Relaxed structures from a DFT study of these cases:
- an O vacancy with added 2 F near the interface of amorphous Al2O3 on amorphous InGaZnO4
- an O vacancy near the interface of amorphous Al2O3 on amorphous InGaZnO4

They can include metastable forms and reference structures, such as a clean host or a free molecule. Learned potentials proposed many of the starting structures, and made any amorphous part.

A periodic cell (Al52F2Ga20In20O157Zn20), relaxed in r2SCAN:
271
Lattice="11 0 0 0 11 0 0 0 25.6374" pbc="T T T"
O 7.609 9.425 0.077
Ga 8.428 3.643 0.225
O 0.18 9.933 0.195
In 2.648 4.041 0.521
Zn 3.455 0.58 0.698
F 5.26 8.75 0.744
F 6.712 6.892 0.82
Zn 6.474 10.724 0.816
In 9.343 9.032 1.042
Ga 5.799 5.169 1.141
O 9.027 5.215 1.087
O 3.989 5.57 1.138
In 10.945 6.124 1.098
In 3.453 7.641 1.13
O 1.332 7.756 1.11
O 5.8 3.194 1.232
O 9.159 2.591 1.61
Zn 0.066 2.877 1.65
O 0.387 0.91 1.744
O 3.035 2.257 1.672
O 3.173 9.938 1.744
Zn 1.316 9.77 1.831
O 1.004 4.498 2.138
O 5.677 0.239 2.475
O 9.628 7.476 2.52
O 8.732 10.486 2.527
Ga 5.806 2.07 2.617
O 6.384 5.492 2.939
Zn 8.456 5.76 2.909
Ga 10.278 0.296 3.08
O 4.288 7.69 3.09
Ga 2.821 2.018 3.478
Zn 8.854 2.859 3.485
O 0.32 9.717 3.523
In 4.194 9.884 3.585
O 1.065 6.715 3.702
O 7.183 2.024 3.82
O 4.591 2.657 3.92
Ga 1.322 4.872 3.964
Ga 10.71 7.945 3.958
Zn 4.997 4.663 4.063
In 7.358 10.872 4.198
O 2.869 0.406 4.326
O 1.553 3.006 4.323
O 9.338 4.533 4.258
Zn 2.883 7.094 4.304
In 6.026 7.311 4.316
O 10.066 1.436 4.507
O 5.974 9.365 4.53
O 3.194 5.153 4.564
Zn 1.517 10.152 5.041
O 7.901 6.885 5.063
O 2.913 8.819 5.149
Ga 5.678 2.394 5.55
O 6.178 4.185 5.581
O 8.729 10.052 5.569
Zn 0.091 2.947 5.657
O 10.632 8.098 5.76
O 0.837 4.914 5.899
O 6.557 0.875 5.97
In 8.284 4.971 5.983
O 5 6.789 6.121
In 2.757 4.065 6.419
In 9.753 0.547 6.529
O 4.104 2.34 6.607
In 8.664 8.218 6.64
Zn 0.283 6.538 6.749
O 0.8 10.739 6.755
Zn 2.721 0.912 7.042
O 9.689 2.643 7.032
In 3.863 8.286 6.954
O 1.463 2.522 7.168
O 4.131 10.384 7.317
Zn 5.638 5.383 7.391
O 9.412 6.282 7.414
O 1.725 7.683 7.628
In 6.343 10.806 7.701
O 7.42 4.445 7.823
O 7.014 8.794 7.828
Ga 0.79 9.292 7.926
O 3.974 4.513 8.057
O 8.411 0.421 8.188
In 8.057 2.562 8.535
O 6.043 1.885 8.649
Ga 4.369 2.704 8.567
O 10.088 9.032 8.632
In 0.223 3.051 8.797
O 3.292 1.161 9.099
Zn 8.537 5.518 9.051
O 4.172 8.321 9.063
Ga 3.846 10.219 9.226
O 5.905 6.11 9.272
O 1.928 9.76 9.369
O 10.915 1.115 9.526
Zn 2.233 7.599 9.597
O 9.428 3.809 9.664
In 6.283 8.139 9.68
O 5.664 10.396 9.833
O 1.669 3.902 10.011
Zn 1.62 0.535 10.093
In 9.326 10.951 10.052
O 8.301 7.066 10.245
Ga 9.966 7.907 10.157
Ga 4.667 5.276 10.328
O 4.514 3.409 10.393
O 0.468 6.928 10.395
Zn 6.072 1.287 10.558
O 8.025 1.535 10.607
O 3.183 6.398 10.768
Ga 2.854 3.014 11.201
O 9.735 9.371 11.326
In 1.183 5.329 11.61
O 2.163 1.4 11.686
In 9.18 2.862 11.734
O 3.397 9.35 11.806
O 5.425 5.916 12.01
Zn 7.518 6.284 11.98
Ga 4.222 7.498 11.967
O 5.905 8.469 11.963
O 5.199 1.218 12.244
O 10.954 3.67 12.275
O 8.115 4.544 12.408
Zn 5.015 10.318 12.367
O 2.817 4.235 12.55
O 10.099 1.046 12.735
Ga 0.919 1.267 13.018
Ga 9.799 8.954 13.135
O 8.314 7.748 13.237
Ga 2.296 9.118 13.298
Zn 4.349 4.89 13.425
O 0.55 8.287 13.415
O 3.258 7.356 13.501
O 0.569 5.626 13.648
Ga 5.929 2.036 13.678
O 7.784 2.184 13.761
Ga 6.702 8.439 13.773
O 1.543 10.756 13.874
O 5.868 3.84 14.024
Al 0.063 4 14.068
Al 7.748 4.061 14.063
O 6.266 10.195 14.054
O 0.965 2.494 14.338
O 9.501 9.94 14.64
Al 0.655 7.001 14.652
In 9.317 1.072 14.78
O 9.435 3.802 14.85
O 7.474 5.585 15.043
O 3.145 9.253 15.082
O 5.742 7.614 15.223
O 4.134 5.708 15.337
Al 3.659 7.524 15.313
O 5.32 1.452 15.366
O 10.231 7.253 15.642
Al 1.968 10.458 15.604
O 1.99 6.795 15.741
Al 6.195 10.937 15.656
O 3.08 3.413 15.813
Al 5.833 5.697 15.824
Al 8.664 6.499 16.038
Al 1.418 2.53 16.073
O 0.676 4.276 16.065
Al 2.461 5.063 16.07
Al 9.85 8.988 16.131
O 7.826 0.333 16.221
O 2.261 1.006 16.293
O 0.515 9.675 16.344
Al 4.607 2.774 16.39
O 8.189 8.242 16.356
O 10.54 1.881 16.486
Al 9.825 3.586 16.67
O 5.752 4.109 16.774
O 5.553 9.765 16.793
Al 6.519 8.221 16.926
O 8.938 5.161 17.2
O 8.078 2.83 17.257
O 3.977 7.681 17.294
O 6.644 6.391 17.379
Al 7.283 4.35 17.63
O 2.763 10.185 17.704
Al 7.902 1.171 17.772
O 2.534 5.223 17.842
Al 4.215 9.327 17.846
O 4.304 1.949 17.909
O 1.557 2.591 18.047
Al 1.023 9.598 18.047
Al 2.649 1.065 18.123
Al 2.746 6.885 18.327
O 10.336 3.525 18.498
O 1.384 7.964 18.547
O 10.175 9.102 18.464
Al 10.895 1.796 18.618
Al 1.188 4.309 18.646
O 6.492 0.567 18.665
O 9.331 0.818 18.742
O 6.753 8.514 18.706
O 0.888 0.209 18.811
O 0.147 5.748 18.92
Al 7.219 6.804 19.147
Al 9.474 5.051 19.223
O 7.471 4.763 19.348
O 8.96 6.848 19.32
Al 10.711 7.449 19.251
Al 5.111 1.543 19.454
O 4.563 9.381 19.636
Al 9.485 10.294 19.619
Al 6.407 9.978 19.799
O 3.353 0.921 19.879
O 3.473 6.747 19.941
O 1.959 4.236 20.337
O 0.474 1.925 20.424
O 5.958 6.419 20.362
O 5.923 2.873 20.454
O 8.015 10.2 20.514
Al 0.997 0.201 20.691
Al 4.849 7.799 20.719
Al 6.175 4.678 20.812
O 5.593 0.392 20.901
O 2.118 9.759 20.863
Al 3.777 10.526 20.941
O 9.758 4.712 20.951
O 0.124 7.505 20.973
O 10.484 10.343 21.023
Al 2.969 5.501 21.09
O 6.224 8.812 21.4
Al 1.321 3.007 21.46
Al 6.616 1.732 21.739
O 4.406 4.672 21.802
Al 0.063 5.797 21.787
Al 1.672 8.172 21.771
O 3.662 8.151 22.047
O 1.819 6.302 22.147
O 8.232 2.428 22.206
Al 7.593 9.626 22.154
Al 8.867 4.245 22.435
O 7.138 4.899 22.36
O 0.993 0.472 22.501
O 2.695 2.445 22.501
O 0.5 4.012 22.611
Al 10.604 10.245 22.823
O 3.853 10.946 22.752
Al 4.145 3.324 22.941
O 9.09 9.103 22.943
O 7.165 0.232 22.996
O 9.816 5.987 23.044
O 5.535 2.205 23.12
Al 2.442 0.842 23.307
O 0.763 8.867 23.252
Al 5.409 0.075 23.662
Al 8.511 1.507 23.743
Al 9.312 7.496 23.719
Al 4.19 8.178 23.699
Al 6.589 5.801 23.807
O 5.544 9.329 24
O 9.963 0.53 24.101
O 7.632 7.197 24.082
O 9.359 3.654 24.16
O 5.206 6.828 24.231
Al 0.136 3.93 24.302
O 4.105 3.47 24.698
O 2.839 8.278 24.801
O 2.091 0.53 24.962
Al 1.015 8.461 25.003
O 7.512 2.075 25.091
Al 5.765 2.656 25.085
O 6.659 4.571 25.11
Al 6.47 8.153 25.121
O 1.069 5.14 25.182
O 10.274 7.652 25.207
O 5.194 0.818 25.301
O 0.538 2.566 25.337
Al 0.357 0.757 25.46

A periodic cell (Al52F2Ga20In20O157Zn20, charge +2), relaxed in r2SCAN:
271
Lattice="11 0 0 0 11 0 0 0 25.6374" pbc="T T T"
O 7.717 9.393 0.128
O 0.32 9.964 0.232
In 2.647 3.966 0.445
F 5.836 7.336 0.601
Zn 3.486 0.523 0.701
O 5.795 3.059 1.095
In 3.586 7.581 1.136
In 9.515 9.033 1.109
Ga 5.732 5 1.151
O 3.954 5.465 1.185
O 1.46 7.792 1.157
In 0.167 6.168 1.301
O 9.164 5.177 1.368
Zn 0.088 2.974 1.51
O 9.097 3.682 1.464
O 10.944 1.09 1.568
O 3.339 9.8 1.634
Zn 6.914 10.185 1.64
O 2.972 2.221 1.651
Zn 1.472 9.71 1.833
O 1.008 4.448 2.241
O 5.55 0.185 2.39
Ga 5.894 1.974 2.535
O 9.806 7.452 2.546
F 7.157 8.349 2.581
O 8.768 10.431 2.605
O 6.449 5.466 2.807
Ga 10.31 0.327 3.107
Zn 8.431 5.996 3.145
O 4.399 7.746 3.097
O 7.453 1.797 3.448
Ga 2.937 2.071 3.476
O 0.397 9.774 3.467
In 4.243 9.916 3.606
Zn 8.881 2.93 3.708
O 1.203 6.713 3.666
O 4.751 2.628 3.874
Ga 1.398 4.86 4.029
Ga 10.872 7.956 3.981
Zn 5.107 4.76 4.063
O 2.849 0.391 4.156
O 9.36 4.608 4.3
Zn 3.024 7.092 4.346
In 6.162 7.549 4.311
O 10.139 1.544 4.435
O 1.735 3.012 4.447
In 7.553 10.931 4.501
O 3.284 5.16 4.581
O 5.97 9.595 4.782
Zn 1.574 10.191 5.031
O 7.989 6.925 5.052
O 2.973 8.843 5.151
O 6.273 4.178 5.521
Ga 5.633 2.452 5.625
Zn 0.143 2.794 5.678
O 10.741 8.098 5.759
O 8.941 10.181 5.832
O 0.839 4.889 5.893
In 8.316 5.014 6.037
O 6.751 1.109 6.076
O 5.103 6.822 6.062
In 2.75 4.04 6.409
O 4.068 2.306 6.591
In 8.783 8.253 6.73
Zn 0.338 6.511 6.768
O 0.975 10.71 6.79
In 4.008 8.331 6.94
In 9.945 0.457 7.139
Zn 2.719 0.885 7.127
O 9.7 2.586 7.105
O 1.459 2.515 7.215
Zn 5.647 5.447 7.412
O 9.459 6.278 7.424
O 4.215 10.413 7.361
O 1.857 7.593 7.59
In 6.379 10.849 7.746
O 7.41 4.481 7.837
O 7.015 8.805 7.794
Ga 0.924 9.182 7.872
O 4.003 4.51 8.008
O 8.346 0.394 8.506
O 10.186 8.94 8.462
O 5.999 1.908 8.647
In 8.009 2.588 8.557
Ga 4.335 2.723 8.578
In 0.21 3.099 8.812
O 3.283 1.169 9.111
Zn 8.523 5.562 9.069
O 4.221 8.309 9.06
O 10.854 1.02 9.28
O 5.925 6.118 9.303
Ga 3.871 10.197 9.276
O 1.968 9.729 9.355
Zn 2.287 7.537 9.568
O 9.428 3.866 9.662
In 6.324 8.171 9.68
O 5.659 10.419 9.903
Zn 1.568 0.523 9.988
O 1.658 3.928 10.014
Ga 10.002 7.968 10.078
O 8.322 7.131 10.221
O 4.489 3.413 10.401
Ga 4.701 5.276 10.368
O 0.481 6.946 10.364
In 9.306 0.238 10.497
Zn 5.974 1.375 10.576
O 7.888 1.79 10.686
O 3.194 6.372 10.784
Ga 2.821 3.012 11.204
O 9.755 9.382 11.283
O 2.072 1.395 11.593
In 1.187 5.358 11.623
In 9.13 3.077 11.726
O 3.412 9.338 11.789
O 5.416 5.906 12.042
Zn 7.492 6.386 11.981
Ga 4.229 7.493 11.977
O 5.922 8.444 11.976
O 5.14 1.226 12.275
O 10.969 3.658 12.286
Zn 5.036 10.313 12.336
O 10.051 1.018 12.435
O 8.099 4.676 12.475
O 2.78 4.196 12.583
Ga 0.85 1.234 12.929
Ga 9.802 8.938 13.087
O 8.306 7.782 13.249
Ga 2.283 9.11 13.263
Zn 4.33 4.861 13.432
O 0.536 8.271 13.389
O 3.231 7.349 13.488
O 0.535 5.615 13.64
Ga 5.931 2.018 13.688
O 7.798 2.198 13.742
Ga 6.688 8.45 13.804
O 1.478 10.739 13.815
O 5.859 3.821 14.029
Al 0.031 3.99 14.092
Al 7.71 4.09 14.091
O 6.252 10.204 14.059
O 0.733 2.35 14.347
Al 0.627 6.995 14.635
O 9.503 10.004 14.553
In 9.3 1.12 14.791
O 9.39 3.805 14.864
O 7.433 5.591 15.077
O 3.075 9.244 15.066
O 5.711 7.611 15.23
O 4.098 5.692 15.326
Al 3.614 7.516 15.302
O 5.321 1.453 15.379
O 10.188 7.268 15.596
Al 1.883 10.441 15.559
O 1.952 6.774 15.729
Al 6.177 10.932 15.67
O 3.028 3.372 15.764
Al 5.788 5.704 15.842
O 0.648 4.241 15.993
Al 2.424 5.034 16.035
Al 8.639 6.505 16.044
Al 9.798 9.01 16.029
Al 1.358 2.488 16.06
O 7.822 0.319 16.221
O 2.199 0.968 16.276
O 8.158 8.266 16.329
O 0.441 9.675 16.346
Al 4.566 2.765 16.381
O 10.483 1.876 16.534
Al 9.775 3.583 16.687
O 5.702 4.112 16.791
O 5.52 9.756 16.797
Al 6.494 8.22 16.93
O 8.043 2.831 17.243
O 8.933 5.171 17.208
O 3.943 7.667 17.258
O 6.634 6.388 17.39
Al 7.256 4.355 17.617
O 2.708 10.154 17.717
Al 7.877 1.168 17.771
O 2.469 5.199 17.808
Al 4.168 9.309 17.83
O 4.243 1.916 17.884
O 1.514 2.568 18.027
Al 2.595 1.024 18.11
Al 0.968 9.57 18.055
Al 2.716 6.862 18.284
O 10.307 3.528 18.519
O 1.345 7.919 18.531
O 6.46 0.54 18.645
Al 10.86 1.785 18.616
O 10.174 9.086 18.551
Al 1.173 4.274 18.669
O 6.75 8.501 18.709
O 0.839 0.197 18.814
O 9.287 0.831 18.773
O 0.151 5.705 19.085
Al 7.214 6.797 19.147
O 7.466 4.721 19.345
Al 9.45 5.033 19.274
O 8.949 6.82 19.347
Al 10.695 7.439 19.3
Al 5.056 1.494 19.412
O 4.555 9.34 19.621
Al 9.478 10.305 19.634
Al 6.38 9.967 19.77
O 3.323 0.863 19.872
O 3.507 6.715 19.868
O 2.014 4.155 20.289
O 0.456 1.917 20.44
O 5.912 2.808 20.388
O 5.976 6.39 20.365
O 7.991 10.16 20.497
Al 0.975 0.194 20.697
Al 6.123 4.626 20.747
Al 4.846 7.758 20.696
O 2.056 9.727 20.833
O 5.558 0.331 20.882
Al 3.732 10.442 20.935
O 9.679 4.713 21.05
Al 2.998 5.453 20.987
O 0.083 7.506 21.029
O 10.442 10.372 21.064
Al 1.382 2.966 21.45
O 6.205 8.753 21.448
Al 6.494 1.665 21.683
O 4.413 4.593 21.66
Al 0.121 5.761 21.78
Al 1.671 8.145 21.753
O 1.891 6.29 22.047
O 3.642 8.199 21.991
Al 7.641 9.5 22.084
O 8.19 2.13 22.173
Al 8.734 3.873 22.26
O 7.136 4.715 22.295
O 1.02 0.432 22.527
O 2.755 2.393 22.468
O 0.6 4.023 22.564
Al 10.649 10.192 22.828
O 3.849 10.85 22.759
Al 4.166 3.341 22.888
O 9.116 9.014 22.948
O 5.577 2.269 23.082
O 7.061 10.97 23.081
Al 2.481 0.83 23.318
O 10.299 6.036 23.312
O 0.798 8.829 23.294
Al 4.169 7.88 23.619
Al 8.354 1.133 23.7
Al 6.651 5.722 23.677
O 5.134 6.468 23.729
Al 5.334 10.761 23.739
Al 9.477 7.46 23.78
O 9.263 3.834 23.983
O 9.917 0.413 24.096
O 7.733 7.092 24.094
Al 0.04 4.251 24.192
O 5.417 9.068 24.211
O 4.127 3.457 24.657
O 2.893 8.062 24.793
O 2.064 0.689 24.988
O 7.481 1.981 24.999
Al 5.615 2.379 24.999
Al 6.705 8.199 25.009
Al 1.096 8.423 25.032
O 5.055 0.71 25.184
O 0.32 2.7 25.201
O 6.79 4.783 25.21
O 1.107 5.182 25.285
O 10.327 7.659 25.338
Al 0.297 0.84 25.378
Ga 8.209 3.61 25.454

A periodic cell (Al52F2Ga20In20O157Zn20, charge +1, net moment 1 μB), relaxed in r2SCAN:
271
Lattice="11 0 0 0 11 0 0 0 25.6374" pbc="T T T"
Ga 8.263 3.716 0.083
O 0.229 9.891 0.2
In 2.559 3.917 0.478
F 5.469 7.289 0.458
Zn 6.789 0.212 0.668
Zn 3.549 0.494 0.693
O 5.772 3.114 1.136
Ga 5.641 5.045 1.135
O 1.321 7.728 1.135
In 9.334 9.014 1.106
O 9.019 5.145 1.16
In 10.981 6.106 1.17
In 3.41 7.503 1.156
F 7.614 7.655 1.218
O 3.841 5.399 1.259
O 3.012 2.182 1.636
Zn 0.06 2.839 1.64
O 9.098 2.94 1.593
O 3.291 9.748 1.599
O 0.275 0.921 1.69
Zn 1.409 9.707 1.79
O 5.55 0.277 2.154
O 0.939 4.444 2.199
Ga 5.801 2.027 2.579
O 9.804 7.415 2.575
O 8.826 10.438 2.633
O 6.385 5.514 2.81
Zn 8.456 5.876 2.986
O 4.407 7.689 3.049
Ga 10.395 0.239 3.155
Ga 2.891 2.001 3.447
In 4.344 9.879 3.448
O 0.476 9.7 3.523
Zn 8.855 2.846 3.558
O 7.229 1.887 3.703
O 1.257 6.694 3.71
O 4.651 2.645 3.901
Ga 1.388 4.837 3.984
Ga 10.901 7.907 3.97
O 2.964 0.33 4.14
Zn 5.069 4.679 4.056
O 9.299 4.547 4.236
In 6.123 7.38 4.279
O 10.087 1.497 4.429
O 1.676 2.962 4.378
Zn 3.054 7.065 4.364
O 6.148 9.449 4.396
In 7.619 10.902 4.406
O 3.265 5.12 4.588
O 7.982 6.908 5.003
Zn 1.702 10.129 5.026
O 3.11 8.815 5.146
O 6.244 4.133 5.531
Ga 5.69 2.358 5.566
Zn 0.106 2.767 5.641
O 10.752 8.051 5.761
O 8.943 10.145 5.829
O 0.818 4.82 5.864
In 8.299 4.984 5.973
O 6.677 0.925 6.056
O 5.119 6.774 6.075
In 2.755 3.968 6.369
O 4.107 2.256 6.579
Zn 0.341 6.453 6.729
In 8.781 8.214 6.686
O 1.008 10.658 6.764
In 4.017 8.267 6.972
In 9.962 0.402 7.127
Zn 2.756 0.836 7.114
O 9.717 2.528 7.111
O 1.468 2.456 7.179
Zn 5.654 5.357 7.388
O 9.449 6.241 7.382
O 4.234 10.352 7.382
O 1.872 7.544 7.583
O 7.439 4.441 7.806
O 7.018 8.759 7.784
Ga 0.93 9.132 7.841
In 6.401 10.807 7.786
O 3.987 4.468 7.987
O 8.372 0.362 8.521
Ga 4.354 2.687 8.543
O 10.197 8.91 8.456
O 6.026 1.888 8.647
In 8.038 2.562 8.553
In 0.232 3.059 8.782
Zn 8.542 5.539 9.032
O 3.303 1.135 9.107
O 4.24 8.268 9.092
O 10.878 0.99 9.282
O 5.935 6.067 9.282
O 1.975 9.684 9.34
Ga 3.884 10.158 9.29
Zn 2.278 7.516 9.571
O 9.454 3.847 9.65
In 6.344 8.117 9.668
O 5.673 10.396 9.926
Zn 1.591 0.483 9.98
O 1.654 3.914 10.004
Ga 10.007 7.962 10.08
O 8.333 7.104 10.211
O 4.499 3.39 10.38
Ga 4.705 5.254 10.361
O 0.481 6.935 10.373
In 9.328 0.228 10.505
Zn 5.984 1.386 10.572
O 7.907 1.782 10.692
O 3.197 6.353 10.785
Ga 2.831 3.002 11.178
O 9.759 9.37 11.299
O 2.073 1.391 11.575
In 1.197 5.347 11.621
In 9.144 3.082 11.719
O 3.432 9.34 11.773
O 5.421 5.895 12.031
Zn 7.504 6.391 11.985
Ga 4.24 7.484 11.97
O 5.942 8.425 11.985
O 5.164 1.22 12.275
O 10.975 3.667 12.297
Zn 5.078 10.304 12.301
O 10.067 1.017 12.45
O 8.112 4.68 12.471
O 2.798 4.183 12.565
Ga 0.868 1.255 12.928
Ga 9.818 8.944 13.115
O 8.323 7.785 13.259
Ga 2.308 9.123 13.259
Zn 4.336 4.854 13.434
O 0.558 8.289 13.402
O 3.248 7.366 13.487
O 0.553 5.634 13.642
Ga 5.953 2.019 13.686
O 7.82 2.209 13.753
Ga 6.705 8.457 13.813
O 1.516 10.762 13.804
O 5.874 3.822 14.016
Al 0.047 4.011 14.102
Al 7.722 4.105 14.091
O 6.28 10.217 14.056
O 0.768 2.377 14.343
Al 0.643 7.011 14.647
O 9.526 10 14.591
In 9.313 1.11 14.793
O 9.403 3.839 14.868
O 7.437 5.619 15.062
O 3.108 9.268 15.059
O 5.715 7.635 15.233
O 4.115 5.713 15.32
Al 3.634 7.539 15.305
O 5.333 1.465 15.377
Al 1.923 10.474 15.546
O 10.209 7.285 15.623
O 1.975 6.796 15.733
Al 6.189 10.944 15.668
O 3.05 3.398 15.765
Al 5.802 5.74 15.846
O 0.674 4.264 15.996
Al 8.647 6.525 16.038
Al 1.377 2.514 16.06
Al 2.45 5.059 16.051
Al 9.829 9.026 16.103
O 7.83 0.337 16.224
O 2.227 0.999 16.276
O 8.167 8.28 16.329
O 0.493 9.702 16.327
Al 4.586 2.786 16.379
O 10.491 1.891 16.512
Al 9.767 3.589 16.685
O 5.716 4.139 16.775
O 5.531 9.774 16.797
Al 6.509 8.246 16.944
O 8.912 5.181 17.2
O 8.039 2.848 17.256
O 3.953 7.69 17.28
O 6.625 6.423 17.389
Al 7.248 4.373 17.631
O 2.751 10.2 17.723
Al 7.883 1.183 17.776
O 2.509 5.221 17.827
O 4.274 1.963 17.895
Al 4.195 9.331 17.855
O 1.528 2.597 18.029
Al 1.012 9.615 18.034
Al 2.628 1.067 18.117
Al 2.723 6.891 18.31
O 10.313 3.539 18.49
O 1.364 7.973 18.516
O 10.164 9.119 18.457
O 6.465 0.563 18.643
Al 10.87 1.806 18.626
Al 1.153 4.317 18.639
O 6.749 8.538 18.72
O 0.857 0.221 18.809
O 9.301 0.839 18.763
O 0.118 5.765 18.878
Al 9.452 5.076 19.214
Al 7.204 6.824 19.16
Al 10.702 7.465 19.237
O 7.45 4.796 19.34
O 8.947 6.87 19.331
Al 5.093 1.553 19.437
O 4.562 9.378 19.648
Al 9.479 10.305 19.614
Al 6.38 10.011 19.789
O 3.343 0.921 19.874
O 3.444 6.776 19.933
O 1.88 4.249 20.328
O 0.449 1.924 20.434
O 5.959 2.868 20.395
O 5.952 6.45 20.378
O 8.001 10.171 20.496
Al 0.977 0.205 20.697
Al 6.137 4.681 20.787
Al 4.825 7.801 20.768
O 2.084 9.765 20.835
O 5.588 0.413 20.89
O 9.756 4.7 20.935
Al 3.749 10.507 20.93
Al 2.937 5.498 21.038
O 0.134 7.504 20.957
O 10.456 10.355 21.039
Al 1.296 3.008 21.468
O 6.17 8.845 21.5
O 4.363 4.594 21.607
Al 6.553 1.762 21.734
Al 0.046 5.807 21.783
Al 1.682 8.17 21.764
O 1.815 6.283 22.143
O 3.615 8.225 22.056
Al 7.622 9.592 22.115
O 8.223 2.321 22.238
O 7.17 4.857 22.316
Al 8.86 4.177 22.392
O 1.013 0.45 22.519
O 2.691 2.451 22.492
O 0.447 3.991 22.625
O 3.878 10.913 22.744
Al 10.623 10.211 22.827
Al 4.119 3.406 22.896
O 9.082 9.056 22.943
O 7.075 0.117 23.047
O 9.79 6.005 23.029
O 5.595 2.434 23.088
Al 2.477 0.843 23.309
O 0.767 8.838 23.262
O 4.98 6.374 23.609
Al 8.431 1.328 23.729
Al 6.565 5.793 23.711
Al 4.164 7.879 23.693
Al 5.366 10.741 23.699
Al 9.274 7.47 23.756
O 9.948 0.475 24.1
O 9.294 3.713 24.16
O 7.563 7.193 24.192
Al 0.074 3.925 24.308
O 5.423 9.079 24.305
O 4.045 3.465 24.673
O 2.813 8.027 24.798
O 2.125 0.534 24.972
Al 5.638 2.554 24.969
Al 1.009 8.384 25
O 5.149 0.779 25.131
O 7.478 1.976 25.127
O 6.677 4.701 25.169
O 1.002 5.11 25.222
O 10.238 7.619 25.246
O 0.501 2.543 25.317
Al 6.736 8.293 25.336
Al 0.376 0.711 25.437
O 7.714 9.757 25.595
